Relaxed structures: CF on Mo0.25W0.75Se2

In the stack, the two sheets are strained by up to about 3% to share a cell.

The stack (C38F38Mo3Se24W9), relaxed in r2SCAN+rVV10:
112
Lattice="11.34 0 0 5.67 9.8207 0 0 0 23.7015" pbc="T T F"
Se 1.89 0 6.988
Se 7.56 0 6.991
Se 4.725 1.637 6.988
Se 10.395 1.637 6.988
Se 1.89 3.274 6.991
Se 7.56 3.274 6.988
Se 4.725 4.91 6.988
Se 10.395 4.911 6.988
Se 7.56 6.547 6.991
Se 13.23 6.547 6.988
Se 4.725 8.184 6.988
Se 10.395 8.184 6.988
Mo 0 0 8.665
W 5.664 0 8.666
W 2.838 1.631 8.666
W 8.508 1.642 8.666
Mo 5.67 3.273 8.665
W 11.334 3.273 8.666
W 2.838 4.916 8.666
W 8.509 4.905 8.666
W 5.664 6.548 8.666
Mo 11.34 6.547 8.665
W 8.508 8.19 8.666
W 14.178 8.178 8.666
Se 1.89 0.001 10.344
Se 7.56 -0.001 10.34
Se 4.724 1.637 10.343
Se 10.396 1.636 10.344
Se 1.889 3.274 10.34
Se 7.56 3.273 10.342
Se 4.724 4.911 10.342
Se 10.396 4.91 10.343
Se 7.561 6.548 10.339
Se 13.229 6.548 10.344
Se 4.725 8.185 10.343
Se 10.396 8.184 10.344
F 3.295 0.515 13.464
F 7.771 1.033 13.464
F 0.907 1.548 13.463
F 5.384 2.066 13.466
F 9.859 2.583 13.464
F 2.997 3.099 13.464
F 7.472 3.617 13.467
F 11.948 4.133 13.463
F 5.085 4.649 13.467
F 9.56 5.167 13.465
F 14.038 5.683 13.464
F 7.173 6.2 13.466
F 11.65 6.717 13.463
F 4.787 7.233 13.465
F 9.262 7.75 13.463
F 13.739 8.267 13.463
F 6.875 8.784 13.464
F 11.351 9.301 13.463
F 15.827 9.818 13.463
C 3.294 0.515 14.842
C 7.771 1.032 14.843
C 0.907 1.548 14.841
C 5.384 2.066 14.844
C 9.859 2.583 14.843
C 2.996 3.099 14.843
C 7.472 3.616 14.845
C 11.948 4.133 14.842
C 5.085 4.649 14.845
C 9.56 5.167 14.843
C 14.038 5.683 14.842
C 7.173 6.2 14.844
C 11.65 6.717 14.842
C 4.786 7.233 14.843
C 9.262 7.751 14.842
C 13.739 8.268 14.841
C 6.875 8.784 14.842
C 11.352 9.302 14.842
C 15.828 9.818 14.842
C 0.31 0.17 15.324
C 4.787 0.687 15.324
C 9.262 1.204 15.324
C 2.399 1.72 15.324
C 6.875 2.238 15.325
C 11.351 2.754 15.324
C 4.488 3.271 15.325
C 8.964 3.788 15.325
C 13.441 4.305 15.324
C 6.577 4.822 15.326
C 11.053 5.339 15.324
C 4.19 5.855 15.325
C 8.666 6.372 15.325
C 13.142 6.889 15.324
C 6.278 7.406 15.325
C 10.755 7.924 15.324
C 15.231 8.44 15.324
C 8.367 8.957 15.324
C 12.844 9.474 15.324
F 0.31 0.17 16.7
F 4.786 0.687 16.701
F 9.263 1.204 16.701
F 2.398 1.72 16.7
F 6.876 2.237 16.702
F 11.352 2.754 16.701
F 4.488 3.271 16.702
F 8.964 3.788 16.702
F 13.44 4.305 16.701
F 6.577 4.822 16.702
F 11.054 5.338 16.701
F 4.19 5.856 16.702
F 8.666 6.372 16.701
F 13.142 6.89 16.701
F 6.278 7.406 16.701
F 10.755 7.924 16.7
F 15.23 8.44 16.701
F 8.367 8.957 16.701
F 12.843 9.473 16.701
